Relaxed crystal structures

GdYFe2O6 (Pmc21), relaxed in r2SCAN+U:
{"group": "Pmc2_1", "cell": {"a": 7.679, "b": 5.331, "c": 5.626}, "sites": [["Gd", "2a", 0, 0.2322, 0], ["Y", "2b", 0.5, 0.268, 0.1336], ["Fe", "4c", 0.2522, 0.2494, 0.5658], ["O", "2a", 0, 0.3568, 0.6014], ["O", "2b", 0.5, 0.1342, 0.522], ["O", "4c", 0.1955, 0.0572, 0.2608], ["O", "4c", 0.3102, 0.4436, 0.8694]]}

Sr2FeO4 (I4/mmm), relaxed in r2SCAN+U:
{"group": "I4/mmm", "cell": {"a": 3.855, "c": 12.431}, "sites": [["Sr", "4e", 0, 0, 0.3571], ["Fe", "2a", 0, 0, 0], ["O", "4c", 0, 0.5, 0], ["O", "4e", 0, 0, 0.1569]]}

Sr7Fe2O10 (R-3m), relaxed in r2SCAN+U:
{"group": "R-3m", "cell": {"a": 3.619, "c": 79.533}, "sites": [["Sr", "3a", 0, 0, 0], ["Sr", "6c", 0, 0, 0.371], ["Sr", "6c", 0, 0, 0.258], ["Sr", "6c", 0, 0, 0.1131], ["Fe", "6c", 0, 0, 0.1815], ["O", "6c", 0, 0, 0.3145], ["O", "6c", 0, 0, 0.0565], ["O", "6c", 0, 0, 0.4275], ["O", "6c", 0, 0, 0.204], ["O", "6c", 0, 0, 0.1557]]}

Ca4FeO5 (C2), relaxed in r2SCAN+U:
{"group": "C2", "cell": {"a": 5.812, "b": 3.324, "c": 26.955, "beta": 93.75}, "sites": [["Ca", "4c", 0.0465, 0, 0.1557], ["Ca", "4c", 0.0573, 0.4981, 0.6366], ["Ca", "4c", 0.1512, 0.5, 0.9481], ["Ca", "4c", 0.2442, 0.4999, 0.2595], ["Fe", "4c", 0.1495, 0.9783, 0.4572], ["O", "2a", 0, 0, 0], ["O", "2b", 0, 0.4255, 0.5], ["O", "4c", 0.0929, 0.0002, 0.3114], ["O", "4c", 0.1047, 0.5, 0.7924], ["O", "4c", 0.1977, 0.5, 0.1038], ["O", "4c", 0.2117, 0.0048, 0.5858]]}

K2Y2FeO5 (P1), relaxed in r2SCAN+U:
{"group": "P1", "cell": {"a": 3.429, "b": 3.436, "c": 29.97, "alpha": 90.41, "beta": 92.63, "gamma": 119.68}, "sites": [["K", "1a", 0, 0, 0], ["K", "1a", 0.0966, 0.5273, 0.5849], ["K", "1a", 0.5479, 0.2634, 0.7924], ["K", "1a", 0.6463, 0.7899, 0.3773], ["Y", "1a", 0.2736, 0.6315, 0.8961], ["Y", "1a", 0.371, 0.1592, 0.481], ["Y", "1a", 0.727, 0.3691, 0.1039], ["Y", "1a", 0.8222, 0.8952, 0.6886], ["Fe", "1a", 0.1772, 0.119, 0.2068], ["Fe", "1a", 0.9423, 0.4234, 0.2895], ["O", "1a", 0.0153, 0.4797, 0.4422], ["O", "1a", 0.0796, 0.0458, 0.1401], ["O", "1a", 0.1777, 0.5747, 0.7273], ["O", "1a", 0.265, 0.1121, 0.3126], ["O", "1a", 0.3707, 0.6887, 0.0648], ["O", "1a", 0.4665, 0.2157, 0.6497], ["O", "1a", 0.6292, 0.311, 0.9348], ["O", "1a", 0.7265, 0.8387, 0.5197], ["O", "1a", 0.8377, 0.4718, 0.2245], ["O", "1a", 0.918, 0.952, 0.8573]]}

Rb2Y2FeO5 (P1), relaxed in r2SCAN+U:
{"group": "P1", "cell": {"a": 3.452, "b": 3.459, "c": 31.181, "alpha": 90.4, "beta": 92.6, "gamma": 119.68}, "sites": [["Rb", "1a", 0, 0, 0], ["Rb", "1a", 0.0868, 0.5217, 0.5808], ["Rb", "1a", 0.5431, 0.2606, 0.7904], ["Rb", "1a", 0.6329, 0.7824, 0.3712], ["Y", "1a", 0.2713, 0.6302, 0.895], ["Y", "1a", 0.3588, 0.1525, 0.4759], ["Y", "1a", 0.7291, 0.3703, 0.1048], ["Y", "1a", 0.8148, 0.891, 0.6855], ["Fe", "1a", 0.1691, 0.1109, 0.2033], ["Fe", "1a", 0.9324, 0.418, 0.282], ["O", "1a", 0.0037, 0.4733, 0.4387], ["O", "1a", 0.0812, 0.0468, 0.1392], ["O", "1a", 0.1698, 0.5702, 0.7223], ["O", "1a", 0.2506, 0.1038, 0.3035], ["O", "1a", 0.3734, 0.6901, 0.0675], ["O", "1a", 0.4596, 0.2116, 0.6483], ["O", "1a", 0.6263, 0.3094, 0.9318], ["O", "1a", 0.7137, 0.8317, 0.5127], ["O", "1a", 0.8278, 0.4655, 0.2195], ["O", "1a", 0.9162, 0.9508, 0.8579]]}

FeOCl (Pmmn), relaxed in r2SCAN+U:
{"group": "Pmmn", "origin": 2, "cell": {"a": 3.793, "b": 3.307, "c": 8.208}, "sites": [["Fe", "2b", 0.25, 0.75, 0.1111], ["O", "2a", 0.25, 0.25, 0.9542], ["Cl", "2a", 0.25, 0.25, 0.32]]}
